Relaxed crystal structures

Zr7Te (Fm-3m), relaxed in r2SCAN:
{"group": "Fm-3m", "cell": {"a": 8.979}, "sites": [["Zr", "4a", 0, 0, 0], ["Zr", "24d", 0, 0.25, 0.25], ["Te", "4b", 0.5, 0.5, 0.5]]}

Ti7Se (Fm-3m), relaxed in r2SCAN:
{"group": "Fm-3m", "cell": {"a": 8.093}, "sites": [["Ti", "4a", 0, 0, 0], ["Ti", "24d", 0, 0.25, 0.25], ["Se", "4b", 0.5, 0.5, 0.5]]}

Zr7Se (Fm-3m), relaxed in r2SCAN:
{"group": "Fm-3m", "cell": {"a": 8.884}, "sites": [["Zr", "4a", 0, 0, 0], ["Zr", "24d", 0, 0.25, 0.25], ["Se", "4b", 0.5, 0.5, 0.5]]}

Hf7Te (Fm-3m), relaxed in r2SCAN:
{"group": "Fm-3m", "cell": {"a": 8.871}, "sites": [["Hf", "4a", 0, 0, 0], ["Hf", "24d", 0, 0.25, 0.25], ["Te", "4b", 0.5, 0.5, 0.5]]}

Ti7Te (Fm-3m), relaxed in r2SCAN:
{"group": "Fm-3m", "cell": {"a": 8.231}, "sites": [["Ti", "4a", 0, 0, 0], ["Ti", "24d", 0, 0.25, 0.25], ["Te", "4b", 0.5, 0.5, 0.5]]}

Ti7Te (Fm-3m), relaxed in PBEsol:
{"group": "Fm-3m", "cell": {"a": 8.136}, "sites": [["Ti", "4a", 0, 0, 0], ["Ti", "24d", 0, 0.25, 0.25], ["Te", "4b", 0.5, 0.5, 0.5]]}

Hf7Se (Fm-3m), relaxed in r2SCAN:
{"group": "Fm-3m", "cell": {"a": 8.786}, "sites": [["Hf", "4a", 0, 0, 0], ["Hf", "24d", 0, 0.25, 0.25], ["Se", "4b", 0.5, 0.5, 0.5]]}
